Relaxed point defects in InGaN2 (Pmc21)

Each is one defect in a periodic cell, named by the atoms that it adds and removes. Nearby atoms may have rearranged, and its site needn't be the most stable one. Unless it was free, the lattice is the bulk crystal's, which may come from another functional.

Ge in place of one Ga atom (Ga15GeIn16N32, atomic moments summing to 0.6 μB), relaxed in HSE06:
64
Lattice="-6.6872 5.8551 5.4524 -6.6872 5.8551 -5.4524 -6.6872 -5.8551 5.4524" pbc="T T T"
In -6.681 4.826 -2.734
N -10.019 6.925 -2.176
N -8.356 3.773 -1.96
N -5.016 3.763 -1.955
In -10.019 1.005 -0.008
In -6.684 1.016 0.002
In -3.349 1.016 0.002
Ga -11.703 3.892 0
Ga -8.36 3.874 -0.013
Ga -5.016 3.868 -0.009
In -10.033 6.871 -0.004
Ga -11.704 9.722 -0.011
N -6.689 4.783 0.55
N -13.375 4.78 0.558
N -10.032 4.78 0.558
N -13.375 10.638 0.555
N -11.704 2.091 0.832
N -8.366 2.091 0.767
N -5.016 2.092 0.772
N -11.704 7.944 0.769
In -10.04 -1.028 2.717
In -6.686 -1.019 2.72
In -3.347 -1.019 2.72
Ga -15.055 2.002 2.706
Ge -11.705 1.986 2.719
Ga -8.353 2.002 2.706
Ga -5.017 1.985 2.717
In -6.684 4.84 2.724
In -13.391 4.853 2.72
In -10.016 4.854 2.72
Ga -15.044 7.842 2.718
Ga -11.704 7.837 2.715
N -13.311 1.103 3.267
N -10.097 1.104 3.267
N -6.702 1.07 3.277
N -16.72 6.932 3.286
N -13.372 6.926 3.284
N -10.035 6.926 3.284
N -8.364 -2.081 3.492
N -5.016 -2.096 3.513
N -11.704 3.711 3.468
N -15.044 3.767 3.496
N -8.364 3.768 3.496
N -5.017 3.763 3.496
In -6.701 -4.85 5.445
Ga -8.359 -1.982 5.439
In -6.687 1.016 5.448
Ga -15.046 3.869 5.444
Ga -8.361 3.869 5.444
In -13.374 1.012 5.474
In -10.033 1.012 5.474
Ga -11.704 3.86 5.455
N -10.03 -1.072 6.002
N -16.719 4.783 6.007
N -13.367 4.776 5.995
N -10.04 4.777 5.994
N -8.355 -3.764 6.219
N -15.047 2.089 6.22
N -11.704 2.087 6.228
N -8.361 2.089 6.22
In -10.036 -1.016 8.177
Ga -15.05 1.987 8.17
Ga -11.704 1.985 8.176
N -13.374 1.077 8.739

Si in place of one In atom (Ga16In15N32Si, charge +1), relaxed in r2SCAN:
64
Lattice="-6.6872 5.8551 5.4524 -6.6872 5.8551 -5.4524 -6.6872 -5.8551 5.4524" pbc="T T T"
In -6.683 4.874 -2.769
N -10.011 6.942 -2.199
N -8.339 3.792 -1.966
N -5.028 3.792 -1.966
In -10.055 0.997 -0.011
In -6.683 1.027 0
In -3.311 0.997 -0.011
Ga -11.757 3.829 -0.026
Ga -8.36 3.878 -0.009
Ga -5.007 3.878 -0.009
In -10.045 6.881 0.003
Ga -11.686 9.799 -0.029
N -10.079 4.742 0.538
N -13.37 10.978 0.453
N -11.945 1.906 0.647
N -13.37 4.78 0.569
N -6.683 4.783 0.601
N -8.393 2.092 0.762
N -4.974 2.091 0.762
N -11.724 8.016 0.761
In -10.017 -1.014 2.729
In -6.683 -1.007 2.694
In -3.349 -1.014 2.729
Ga -14.999 1.945 2.683
Ga -11.743 1.944 2.683
Ga -8.359 2.004 2.715
Ga -5.008 2.004 2.715
In -16.693 4.831 2.714
In -13.37 4.845 2.748
In -10.048 4.832 2.714
Ga -15.033 7.863 2.715
Ga -11.709 7.863 2.715
In -6.683 4.883 2.78
N -13.371 1.061 3.307
N -10.044 1.087 3.254
N -6.684 1.083 3.261
N -16.696 6.926 3.273
N -13.371 6.937 3.275
N -10.044 6.926 3.273
N -8.344 -2.085 3.493
N -5.022 -2.085 3.493
N -15.037 3.721 3.472
N -11.704 3.72 3.471
N -8.356 3.788 3.493
N -5.011 3.788 3.493
Si -6.684 -4.822 5.444
Ga -8.295 -2.027 5.426
In -13.37 1.001 5.449
In -6.682 1.025 5.442
Ga -15.037 3.834 5.44
Ga -11.704 3.833 5.439
Ga -8.367 3.944 5.423
In -10.008 1.026 5.455
N -9.974 -1.113 5.99
N -16.691 4.779 6.005
N -13.37 4.772 5.972
N -10.05 4.778 6.004
N -8.11 -3.949 6.1
N -8.329 2.161 6.213
N -15.03 2.055 6.279
N -11.711 2.054 6.279
Ga -15.049 1.982 8.236
Ga -11.691 1.982 8.236
N -13.369 1.097 9.08

Si in place of one In atom (Ga16In15N32Si, charge +1), relaxed in HSE06:
64
Lattice="-6.6872 5.8551 5.4524 -6.6872 5.8551 -5.4524 -6.6872 -5.8551 5.4524" pbc="T T T"
In -6.683 4.878 -2.766
In -10.032 4.843 -2.724
N -10.006 6.94 -2.194
N -8.337 3.792 -1.97
N -5.029 3.792 -1.97
Si -13.369 1.024 -0.003
In -10.064 0.996 -0.01
In -6.683 1.025 -0.001
In -3.302 0.996 -0.01
Ga -11.756 3.835 -0.028
Ga -8.358 3.876 -0.009
Ga -5.008 3.876 -0.009
In -10.041 6.878 0.004
Ga -11.683 9.793 -0.031
N -10.075 4.746 0.54
N -13.371 10.971 0.464
N -11.945 1.908 0.646
N -13.37 4.785 0.564
N -6.683 4.786 0.61
N -8.395 2.086 0.755
N -4.971 2.086 0.755
N -11.721 8.007 0.755
In -10.022 -1.012 2.728
In -6.683 -1.006 2.694
Ga -14.995 1.948 2.688
Ga -11.745 1.948 2.688
Ga -8.363 1.999 2.711
Ga -5.003 1.999 2.711
In -16.697 4.835 2.712
In -13.37 4.846 2.741
In -10.044 4.834 2.712
Ga -15.034 7.861 2.713
Ga -11.707 7.861 2.713
In -6.683 4.883 2.788
N -13.37 1.063 3.317
N -10.048 1.084 3.259
N -6.683 1.082 3.262
N -16.701 6.926 3.276
N -13.37 6.936 3.276
N -10.041 6.926 3.277
N -8.346 -2.08 3.489
N -5.02 -2.08 3.489
N -15.037 3.729 3.468
N -11.704 3.729 3.468
N -8.357 3.786 3.49
N -5.009 3.786 3.49
Ga -8.298 -2.021 5.424
In -6.684 1.029 5.439
Ga -15.035 3.837 5.44
Ga -11.705 3.837 5.441
Ga -8.371 3.938 5.422
In -13.37 1 5.462
In -10.012 1.022 5.457
N -9.978 -1.11 5.992
N -16.693 4.778 6.006
N -13.37 4.774 5.977
N -10.048 4.779 6.007
N -8.107 -3.948 6.098
N -8.334 2.152 6.208
N -15.033 2.055 6.274
N -11.708 2.055 6.275
Ga -15.049 1.985 8.235
Ga -11.693 1.984 8.235
N -13.371 1.092 9.082

Si in place of one In atom (Ga16In15N32Si, atomic moments summing to 0.6 μB), loosely relaxed in HSE06:
64
Lattice="-6.6872 5.8551 5.4524 -6.6872 5.8551 -5.4524 -6.6872 -5.8551 5.4524" pbc="T T T"
In -6.683 4.879 -2.766
N -10.008 6.942 -2.196
N -8.339 3.793 -1.97
N -5.028 3.793 -1.971
In -10.059 0.994 -0.011
In -6.683 1.024 -0.001
In -3.308 0.994 -0.012
Ga -11.757 3.834 -0.029
Ga -8.358 3.877 -0.01
Ga -5.008 3.877 -0.011
In -10.044 6.876 0.003
Ga -11.685 9.798 -0.031
N -10.077 4.74 0.541
N -13.37 10.981 0.458
N -11.948 1.906 0.647
N -13.37 4.782 0.57
N -6.683 4.784 0.607
N -8.394 2.088 0.758
N -4.972 2.088 0.757
N -11.723 8.013 0.758
In -10.018 -1.012 2.729
In -6.683 -1.003 2.694
In -3.348 -1.011 2.729
Ga -14.996 1.945 2.687
Ga -11.745 1.944 2.687
Ga -8.361 2 2.712
Ga -5.005 2.001 2.712
In -16.694 4.834 2.712
In -13.37 4.848 2.745
In -10.047 4.834 2.713
Ga -15.034 7.861 2.714
Ga -11.707 7.861 2.713
In -6.684 4.879 2.782
N -13.371 1.061 3.316
N -10.046 1.086 3.256
N -6.683 1.084 3.264
N -16.699 6.925 3.278
N -13.371 6.937 3.277
N -10.042 6.926 3.278
N -8.344 -2.082 3.489
N -5.021 -2.082 3.489
N -15.035 3.725 3.469
N -11.705 3.725 3.469
N -8.358 3.787 3.492
N -5.01 3.788 3.491
Si -6.683 -4.824 5.444
Ga -8.296 -2.021 5.423
In -6.684 1.025 5.44
Ga -15.037 3.836 5.44
Ga -11.704 3.837 5.44
Ga -8.368 3.943 5.422
In -13.37 0.997 5.455
In -10.009 1.021 5.456
N -9.977 -1.115 5.993
N -16.692 4.779 6.008
N -13.37 4.773 5.976
N -10.048 4.78 6.008
N -8.106 -3.949 6.099
N -8.331 2.158 6.211
N -15.03 2.054 6.276
N -11.711 2.054 6.276
Ga -15.05 1.983 8.235
Ga -11.691 1.983 8.235
N -13.37 1.094 9.08

Ti in place of one In atom (Ga16In15N32Ti, charge +1), loosely relaxed in r2SCAN:
64
Lattice="-6.6872 5.8551 5.4524 -6.6872 5.8551 -5.4524 -6.6872 -5.8551 5.4524" pbc="T T T"
In -6.682 4.85 -2.738
N -10.02 6.938 -2.19
N -8.349 3.779 -1.961
N -5.017 3.777 -1.961
Ti -13.371 1.02 0.008
In -10.03 0.998 -0.014
In -6.683 1.025 -0.002
In -3.336 0.999 -0.013
Ga -11.726 3.868 -0.025
Ga -8.358 3.875 -0.01
Ga -5.008 3.875 -0.01
In -10.034 6.877 -0.001
Ga -11.683 9.746 -0.022
N -10.054 4.763 0.544
N -13.37 10.799 0.495
N -13.37 4.78 0.561
N -6.683 4.788 0.578
N -11.833 1.997 0.702
N -8.378 2.093 0.766
N -4.989 2.093 0.766
N -11.712 7.974 0.767
In -10.023 -1.013 2.723
In -6.684 -1.007 2.702
In -3.343 -1.012 2.723
Ga -15.025 1.97 2.713
Ga -11.714 1.969 2.712
Ga -8.354 1.995 2.716
Ga -5.012 1.995 2.716
In -16.704 4.836 2.718
In -13.371 4.846 2.738
In -10.037 4.837 2.719
Ga -15.036 7.852 2.717
Ga -11.705 7.85 2.717
In -6.682 4.855 2.752
N -13.37 1.068 3.28
N -10.033 1.082 3.261
N -6.683 1.079 3.266
N -16.706 6.929 3.273
N -13.371 6.934 3.276
N -10.035 6.929 3.274
N -8.351 -2.079 3.493
N -5.016 -2.08 3.492
N -15.04 3.746 3.484
N -11.701 3.746 3.483
N -8.356 3.777 3.495
N -5.01 3.776 3.495
Ga -8.327 -1.987 5.428
In -13.37 1.01 5.439
In -6.685 1.019 5.442
Ga -15.036 3.851 5.442
Ga -11.706 3.852 5.441
Ga -8.371 3.894 5.431
In -10.018 1.022 5.451
N -9.999 -1.092 5.996
N -16.702 4.776 6.002
N -13.371 4.78 5.984
N -10.04 4.777 6.001
N -8.22 -3.858 6.156
N -8.342 2.121 6.219
N -15.031 2.07 6.253
N -11.709 2.071 6.252
Ga -15.058 1.996 8.202
Ga -11.685 1.995 8.201
N -13.37 1.096 8.939

Ti in place of one In atom (Ga16In15N32Ti, charge +1), relaxed in HSE06:
64
Lattice="-6.6872 5.8551 5.4524 -6.6872 5.8551 -5.4524 -6.6872 -5.8551 5.4524" pbc="T T T"
In -6.684 4.851 -2.738
N -10.015 6.936 -2.185
N -8.349 3.778 -1.964
N -5.018 3.779 -1.964
Ti -13.37 1.017 0.006
In -10.039 1 -0.011
In -6.683 1.023 -0.002
In -3.328 0.999 -0.011
Ga -11.726 3.867 -0.025
Ga -8.36 3.873 -0.009
Ga -5.006 3.873 -0.009
In -10.034 6.873 0.001
Ga -11.685 9.75 -0.021
N -10.055 4.764 0.546
N -13.371 10.813 0.499
N -13.371 4.783 0.557
N -6.683 4.786 0.582
N -11.846 1.991 0.699
N -8.38 2.087 0.761
N -4.986 2.087 0.761
N -11.709 7.973 0.76
In -10.027 -1.01 2.724
In -6.682 -1.006 2.703
In -3.34 -1.011 2.724
Ga -15.024 1.972 2.713
Ga -11.717 1.972 2.714
Ga -8.359 1.994 2.714
Ga -5.008 1.994 2.714
In -13.37 4.847 2.733
In -10.035 4.838 2.717
Ga -15.036 7.85 2.714
Ga -11.705 7.851 2.713
In -6.684 4.859 2.755
N -13.371 1.068 3.288
N -10.038 1.081 3.268
N -6.683 1.081 3.268
N -16.707 6.927 3.277
N -13.37 6.934 3.278
N -10.035 6.928 3.277
N -8.351 -2.08 3.487
N -5.016 -2.079 3.489
N -15.039 3.751 3.479
N -11.701 3.752 3.48
N -8.356 3.778 3.493
N -5.011 3.779 3.493
Ga -8.327 -1.988 5.426
In -6.682 1.023 5.443
Ga -15.036 3.855 5.441
Ga -11.704 3.854 5.442
Ga -8.369 3.893 5.432
In -13.37 1.007 5.452
In -10.021 1.018 5.455
N -9.998 -1.092 5.998
N -16.704 4.779 6.004
N -13.37 4.781 5.987
N -10.036 4.779 6.004
N -8.207 -3.865 6.15
N -15.035 2.07 6.247
N -11.707 2.07 6.248
N -8.345 2.116 6.213
In -10.019 -1.018 8.169
Ga -15.058 1.993 8.198
Ga -11.684 1.994 8.2
N -13.37 1.093 8.95

Ti in place of one In atom (Ga16In15N32Ti, atomic moments summing to 0.6 μB), loosely relaxed in HSE06:
64
Lattice="-6.6872 5.8551 5.4524 -6.6872 5.8551 -5.4524 -6.6872 -5.8551 5.4524" pbc="T T T"
In -6.683 4.856 -2.735
N -10.018 6.939 -2.187
N -8.349 3.78 -1.965
N -5.017 3.78 -1.965
Ti -13.37 1.018 -0.001
In -10.031 0.995 -0.013
In -6.683 1.021 -0.002
In -3.335 0.995 -0.012
Ga -11.728 3.87 -0.027
Ga -8.358 3.875 -0.012
Ga -5.008 3.875 -0.012
In -10.035 6.873 -0.001
Ga -11.682 9.75 -0.023
N -10.055 4.76 0.548
N -13.371 10.81 0.496
N -13.37 4.782 0.563
N -6.683 4.787 0.582
N -11.842 1.991 0.699
N -8.379 2.09 0.762
N -4.988 2.091 0.762
N -11.711 7.975 0.764
In -10.024 -1.009 2.724
In -6.683 -1.004 2.702
In -3.342 -1.009 2.724
Ga -15.023 1.968 2.715
Ga -11.718 1.967 2.715
Ga -8.356 1.993 2.714
Ga -5.01 1.993 2.714
In -16.704 4.838 2.718
In -13.37 4.85 2.737
In -10.036 4.839 2.719
Ga -15.036 7.851 2.715
Ga -11.705 7.851 2.715
In -6.683 4.853 2.751
N -13.371 1.068 3.292
N -10.036 1.083 3.265
N -6.683 1.081 3.27
N -16.705 6.929 3.278
N -13.37 6.936 3.28
N -10.036 6.929 3.279
N -8.351 -2.079 3.489
N -5.015 -2.079 3.49
N -15.039 3.748 3.479
N -11.702 3.748 3.479
N -8.356 3.777 3.493
N -5.01 3.777 3.493
Ga -8.325 -1.985 5.426
In -13.37 1.006 5.446
In -6.683 1.019 5.442
Ga -15.036 3.852 5.44
Ga -11.704 3.853 5.44
Ga -8.372 3.895 5.43
In -10.019 1.018 5.451
N -9.998 -1.095 5.999
N -16.702 4.777 6.005
N -13.37 4.779 5.987
N -10.038 4.778 6.006
N -8.211 -3.864 6.151
N -15.032 2.069 6.25
N -11.708 2.069 6.25
N -8.343 2.12 6.216
Ga -15.06 1.995 8.199
Ga -11.681 1.995 8.199
N -13.37 1.094 8.942

O in place of one N atom (Ga16In16N31O, charge +1), relaxed in r2SCAN:
64
Lattice="-6.6872 5.8551 5.4524 -6.6872 5.8551 -5.4524 -6.6872 -5.8551 5.4524" pbc="T T T"
In -6.683 4.826 -2.722
N -10.026 6.925 -2.177
N -8.363 3.766 -1.957
N -5.013 3.76 -1.951
In -9.974 0.981 -0.024
In -6.679 1.024 -0.001
In -3.349 1.025 -0.001
Ga -11.703 3.946 -0.032
Ga -8.36 3.872 -0.015
Ga -5.014 3.871 -0.009
In -10.03 6.873 -0.003
Ga -11.702 9.716 -0.014
N -6.691 4.783 0.543
N -13.369 4.767 0.56
N -10.038 4.767 0.56
N -13.363 10.638 0.557
O -11.701 2.104 0.776
N -8.374 2.096 0.772
N -5.014 2.098 0.779
N -11.701 7.944 0.773
In -10.031 -1.029 2.729
In -6.687 -1.016 2.714
In -3.34 -1.017 2.713
Ga -15.049 1.99 2.721
Ga -8.352 1.992 2.72
Ga -5.013 1.985 2.723
In -13.382 4.848 2.735
In -10.019 4.849 2.735
In -6.681 4.834 2.716
Ga -15.043 7.845 2.717
Ga -11.7 7.84 2.718
Ga -11.699 1.985 2.789
N -13.363 1.076 3.249
N -10.035 1.076 3.248
N -6.688 1.071 3.275
N -16.725 6.931 3.283
N -13.375 6.933 3.278
N -10.025 6.933 3.279
N -8.353 -2.089 3.496
N -5.014 -2.1 3.505
N -15.048 3.764 3.499
N -11.7 3.77 3.482
N -8.353 3.766 3.5
N -5.014 3.764 3.497
In -6.74 -4.874 5.429
Ga -8.359 -1.984 5.437
In -13.374 1.016 5.444
In -10.027 1.017 5.443
In -6.685 1.017 5.45
Ga -15.042 3.867 5.443
Ga -11.7 3.873 5.441
Ga -8.359 3.866 5.443
N -10.025 -1.07 5.996
N -16.727 4.783 6.008
N -13.372 4.783 5.995
N -10.029 4.784 5.995
N -8.34 -3.76 6.225
N -15.043 2.088 6.223
N -11.7 2.092 6.216
N -8.358 2.088 6.223
In -10.033 -1.022 8.168
Ga -15.045 1.99 8.169
Ga -11.7 1.985 8.16
N -13.363 1.077 8.736

O in place of one N atom (Ga16In16N31O, charge -1), loosely relaxed in r2SCAN:
64
Lattice="-6.6872 5.8551 5.4524 -6.6872 5.8551 -5.4524 -6.6872 -5.8551 5.4524" pbc="T T T"
In -9.999 4.849 -2.711
In -6.658 4.832 -2.734
N -10.18 6.941 -2.183
N -8.339 3.725 -1.968
N -5.011 3.733 -1.947
In -10.006 1.014 -0.02
In -6.676 1.015 -0.032
In -3.345 1.011 -0.006
Ga -11.679 3.885 -0.017
Ga -8.331 3.879 -0.029
Ga -5.012 3.876 -0.005
In -10.013 6.887 -0.015
Ga -11.701 9.724 -0.006
In -13.346 1.022 0.055
N -13.364 4.774 0.547
N -10.006 4.795 0.533
N -13.381 10.63 0.547
N -6.67 4.778 0.578
N -11.657 2.114 0.774
N -8.337 2.1 0.755
N -5.018 2.096 0.758
N -11.702 7.942 0.771
In -10.057 -1.012 2.725
In -6.692 -1.015 2.716
Ga -11.59 1.89 2.723
Ga -15.245 2.009 2.719
Ga -8.312 1.994 2.703
Ga -5.082 2 2.706
In -13.349 4.786 2.718
In -10.039 4.836 2.71
Ga -15.048 7.821 2.707
Ga -11.705 7.816 2.713
In -6.694 4.858 2.75
N -9.899 1.055 3.289
N -6.693 1.07 3.276
N -16.72 6.92 3.268
N -13.376 6.89 3.253
N -10.033 6.924 3.282
N -8.366 -2.081 3.507
N -5.009 -2.067 3.496
O -14.113 0.779 3.544
N -11.689 3.694 3.495
N -15.05 3.757 3.503
N -8.365 3.769 3.493
N -5.024 3.776 3.502
Ga -8.356 -1.98 5.448
In -10.045 1.012 5.447
In -6.693 1.015 5.448
Ga -11.69 3.865 5.444
Ga -8.368 3.866 5.438
In -13.371 1.017 5.51
Ga -15.043 3.869 5.455
N -10.024 -1.079 6.007
N -16.711 4.779 5.999
N -13.366 4.779 5.99
N -10.026 4.78 6.013
N -8.359 -3.762 6.249
N -11.697 2.102 6.248
N -8.365 2.088 6.219
N -15.048 2.109 6.26
In -10.04 -1.016 8.174
Ga -15.052 1.997 8.197
Ga -11.706 1.994 8.199
N -13.38 1.094 8.773

O in place of one N atom (Ga16In16N31O, atomic moments summing to 0.6 μB), loosely relaxed in HSE06:
64
Lattice="-6.6872 5.8551 5.4524 -6.6872 5.8551 -5.4524 -6.6872 -5.8551 5.4524" pbc="T T T"
In -6.683 4.831 -2.723
N -10.026 6.925 -2.175
N -8.361 3.769 -1.959
N -5.014 3.763 -1.956
In -9.983 0.979 -0.024
In -6.681 1.021 -0.001
In -3.347 1.022 -0.001
Ga -11.701 3.948 -0.034
Ga -8.359 3.872 -0.016
Ga -5.014 3.87 -0.011
In -10.028 6.872 -0.004
Ga -11.701 9.717 -0.014
N -6.689 4.78 0.548
N -13.366 4.77 0.56
N -10.035 4.77 0.561
N -13.365 10.636 0.559
O -11.7 2.112 0.781
N -8.377 2.091 0.768
N -5.014 2.093 0.773
N -11.701 7.94 0.768
In -10.031 -1.025 2.728
In -6.688 -1.013 2.713
In -3.339 -1.014 2.713
Ga -15.048 1.989 2.718
Ga -8.354 1.99 2.718
Ga -5.014 1.984 2.719
In -6.682 4.835 2.717
In -13.381 4.851 2.733
In -10.02 4.851 2.733
Ga -15.042 7.845 2.715
Ga -11.701 7.84 2.716
Ga -11.701 1.985 2.796
N -13.366 1.076 3.259
N -10.036 1.076 3.259
N -6.688 1.071 3.277
N -16.722 6.93 3.283
N -13.374 6.932 3.282
N -10.027 6.933 3.282
N -8.353 -2.087 3.492
N -5.014 -2.096 3.501
N -15.046 3.766 3.494
N -11.7 3.774 3.483
N -8.355 3.767 3.495
N -5.014 3.764 3.494
In -6.731 -4.876 5.429
Ga -8.356 -1.984 5.435
In -10.025 1.012 5.45
In -6.687 1.017 5.448
Ga -15.042 3.866 5.44
Ga -11.701 3.875 5.442
Ga -8.36 3.867 5.441
In -13.376 1.012 5.45
N -10.025 -1.075 6
N -16.724 4.78 6.012
N -13.373 4.784 5.998
N -10.029 4.785 5.998
N -8.337 -3.764 6.22
N -15.044 2.088 6.22
N -11.701 2.09 6.215
N -8.357 2.088 6.221
In -10.033 -1.02 8.169
Ga -15.047 1.989 8.167
Ga -11.7 1.983 8.161
N -13.366 1.076 8.736

O in place of one N atom (Ga16In16N31O, charge -1), loosely relaxed in HSE06:
64
Lattice="-6.6872 5.8551 5.4524 -6.6872 5.8551 -5.4524 -6.6872 -5.8551 5.4524" pbc="T T T"
In -6.659 4.91 -2.798
N -10.037 6.95 -2.192
N -8.329 3.794 -1.974
N -5.015 3.798 -1.981
Ga -11.701 3.758 -0.117
In -6.713 1.018 -0.014
In -3.317 1.018 -0.014
In -13.285 1.084 -0.008
In -10.122 1.084 -0.008
Ga -8.358 3.873 -0.025
Ga -5.015 3.868 -0.027
In -10.039 6.873 -0.02
Ga -11.703 9.746 -0.009
N -13.362 4.774 0.511
N -10.041 4.775 0.513
N -13.42 10.629 0.487
N -6.684 4.746 0.585
N -5.015 2.077 0.739
N -8.399 2.085 0.769
N -11.702 7.952 0.761
O -11.703 0.899 1.386
In -6.718 -0.989 2.688
In -3.312 -0.989 2.688
In -10.058 -0.945 2.655
Ga -15.042 1.998 2.735
Ga -8.363 1.998 2.734
Ga -5.015 1.997 2.692
In -13.361 4.831 2.679
In -10.044 4.831 2.681
Ga -15.022 7.868 2.719
Ga -11.702 7.865 2.71
In -16.718 4.848 2.753
In -6.687 4.848 2.753
Ga -11.703 1.875 2.955
N -6.681 1.095 3.26
N -13.362 6.924 3.27
N -10.042 6.924 3.271
N -16.717 6.953 3.254
N -5.015 -2.014 3.378
N -13.457 1.075 3.422
N -9.948 1.075 3.421
N -8.388 -2.061 3.479
N -11.703 3.734 3.469
N -15.031 3.782 3.471
N -8.374 3.782 3.471
N -5.015 3.766 3.492
Ga -8.359 -1.982 5.428
In -6.679 1.017 5.433
Ga -15.041 3.866 5.419
Ga -11.703 3.868 5.441
Ga -8.365 3.864 5.419
In -13.41 0.985 5.549
In -9.995 0.984 5.549
N -16.674 4.775 5.94
N -10.034 -1.109 6.037
N -13.377 4.784 5.971
N -10.03 4.784 5.97
N -8.318 -3.77 6.222
N -15.073 2.099 6.234
N -11.702 2.083 6.207
N -8.332 2.098 6.234
Ga -15.07 2.012 8.171
Ga -11.702 2.025 8.158
N -13.375 1.097 8.706

W in place of one In atom (Ga16In15N32W, charge +3), loosely relaxed in r2SCAN:
64
Lattice="-6.6872 5.8551 5.4524 -6.6872 5.8551 -5.4524 -6.6872 -5.8551 5.4524" pbc="T T T"
In -6.683 4.838 -2.666
N -10.021 6.937 -2.192
N -8.361 3.773 -1.962
N -5.005 3.774 -1.962
W -13.368 1.017 0.01
In -9.969 0.976 -0.03
In -6.683 1.032 -0.002
In -3.398 0.977 -0.029
Ga -11.726 3.927 -0.047
Ga -8.368 3.873 -0.014
Ga -4.999 3.874 -0.014
In -10.04 6.87 0
Ga -11.625 9.72 -0.035
N -10.06 4.757 0.544
N -13.37 10.872 0.498
N -13.371 4.772 0.569
N -6.684 4.791 0.559
N -11.86 1.958 0.679
N -8.378 2.103 0.774
N -4.989 2.103 0.775
N -11.716 7.978 0.766
In -10.025 -1.006 2.723
In -6.684 -0.999 2.684
In -3.342 -1.007 2.723
Ga -8.352 1.99 2.72
Ga -5.014 1.989 2.721
In -16.699 4.833 2.712
In -10.042 4.833 2.712
In -6.682 4.79 2.708
In -13.37 4.854 2.748
Ga -15.024 7.852 2.713
Ga -11.717 7.852 2.713
Ga -15.035 1.966 2.774
Ga -11.704 1.967 2.773
N -13.37 1.067 3.269
N -10.031 1.083 3.261
N -6.683 1.079 3.266
N -16.696 6.924 3.273
N -13.371 6.937 3.277
N -10.045 6.924 3.273
N -8.346 -2.079 3.489
N -5.022 -2.079 3.49
N -15.039 3.746 3.481
N -11.702 3.747 3.482
N -8.357 3.782 3.498
N -5.008 3.781 3.498
Ga -8.328 -1.929 5.405
In -13.37 1.014 5.448
In -6.683 1.022 5.437
Ga -15.025 3.852 5.441
Ga -11.716 3.852 5.441
Ga -8.427 3.866 5.417
In -10.014 1.016 5.453
N -9.994 -1.098 5.995
N -16.694 4.776 6.006
N -13.371 4.784 5.974
N -10.046 4.777 6.005
N -8.192 -3.898 6.129
N -8.337 2.124 6.218
N -15.034 2.066 6.252
N -11.708 2.067 6.253
Ga -15.13 2.029 8.178
Ga -11.614 2.028 8.179
N -13.369 1.09 9.019

W in place of one In atom (Ga16In15N32W, charge +3), loosely relaxed in HSE06:
64
Lattice="-6.6872 5.8551 5.4524 -6.6872 5.8551 -5.4524 -6.6872 -5.8551 5.4524" pbc="T T T"
In -6.683 4.849 -2.66
N -10.017 6.936 -2.187
N -8.359 3.777 -1.966
N -5.008 3.777 -1.966
Ga -11.727 3.93 -0.051
W -13.369 1.014 0.004
In -9.978 0.977 -0.031
In -6.683 1.031 -0.003
In -3.389 0.977 -0.031
Ga -8.37 3.87 -0.014
Ga -4.996 3.869 -0.014
In -10.04 6.868 0.002
Ga -11.61 9.716 -0.039
N -10.063 4.759 0.545
N -13.37 10.89 0.504
N -13.371 4.779 0.562
N -6.683 4.789 0.569
N -11.871 1.944 0.67
N -8.381 2.096 0.769
N -4.986 2.096 0.769
N -11.713 7.976 0.762
In -10.03 -1.003 2.722
In -6.683 -1.001 2.686
In -3.337 -1.004 2.722
Ga -8.356 1.987 2.718
Ga -5.011 1.987 2.718
In -10.041 4.833 2.71
In -6.683 4.784 2.717
In -13.371 4.851 2.741
Ga -15.02 7.853 2.712
Ga -11.721 7.852 2.712
Ga -15.032 1.965 2.783
Ga -11.708 1.966 2.783
N -13.37 1.07 3.293
N -10.036 1.081 3.266
N -6.683 1.078 3.267
N -16.694 6.923 3.273
N -13.371 6.933 3.278
N -10.047 6.923 3.273
N -8.349 -2.075 3.484
N -5.018 -2.075 3.485
N -15.039 3.75 3.476
N -11.702 3.751 3.476
N -8.361 3.782 3.497
N -5.005 3.782 3.496
Ga -8.326 -1.927 5.4
In -6.683 1.031 5.435
Ga -15.021 3.855 5.439
Ga -11.72 3.855 5.44
Ga -8.442 3.861 5.415
In -13.37 1.011 5.468
In -10.014 1.013 5.455
N -9.99 -1.097 5.997
N -16.691 4.779 6.007
N -13.37 4.786 5.98
N -10.049 4.779 6.007
N -8.182 -3.912 6.122
N -15.038 2.066 6.249
N -8.341 2.121 6.214
N -11.703 2.067 6.25
In -10.012 -1.022 8.162
Ga -15.143 2.036 8.174
Ga -11.599 2.035 8.176
N -13.37 1.083 9.031
